Relaxed point defects in InTeCdAs (R3m)

Each is one defect in a periodic cell, named by the atoms that it adds and removes. Nearby atoms may have rearranged, and its site needn't be the most stable one. Unless it was free, the lattice is the bulk crystal's, which may come from another functional.

One In vacancy (As12Cd12In11Te12), relaxed in r2SCAN+rVV10:
47
Lattice="-11.0345 1.2742 7.3857 2.2069 1.2742 -14.7714 -4.4138 -10.1933 7.3857" pbc="T T T"
Cd 0.172 0.1 -10.873
As 0.015 0.009 -8.225
As -2.198 -3.842 -8.107
As -4.426 0.018 -8.107
In -2.198 -1.269 -7.411
Te -4.393 -5.093 -4.505
Te -6.607 -1.258 -4.505
Te -2.166 -1.251 -4.539
Cd -2.208 -6.585 -3.455
Cd -6.807 1.38 -3.455
Cd -6.618 -6.377 -3.37
Cd -8.832 -2.542 -3.37
Cd -4.37 -2.523 -3.347
As -2.211 -6.398 -0.817
As -6.647 1.284 -0.817
As -6.622 -6.369 -0.746
As -8.827 -2.55 -0.746
As -4.387 -2.533 -0.734
As -11.192 -6.462 -0.59
In -4.41 -7.655 0.017
In -8.882 -7.59 0.022
In -11.014 -3.897 0.022
In -6.601 -3.811 0.013
In -2.131 -3.817 -0.034
In -8.835 0.008 0.017
In -4.371 0.063 -0.034
Te -13.236 -7.642 2.361
Te -2.216 -3.811 2.844
Te -4.408 -0.014 2.844
Te -8.827 -7.682 2.904
Te -4.413 -7.666 2.877
Te -11.067 -3.803 2.904
Te -6.629 -3.827 2.875
Te -8.845 0.011 2.877
Cd -8.856 -5.113 4.033
Cd -4.407 -5.104 4.05
Cd -6.624 -1.265 4.05
Cd -6.606 -8.93 4.152
Cd -11.037 -1.256 4.152
As -8.834 -5.1 6.655
As -6.483 -8.99 6.751
As -11.027 -1.12 6.751
In -11.049 -6.379 7.408
In -6.625 -6.432 7.4
In -8.882 -2.521 7.4
Te -11.083 -6.399 10.278
Cd -13.274 -7.664 11.574
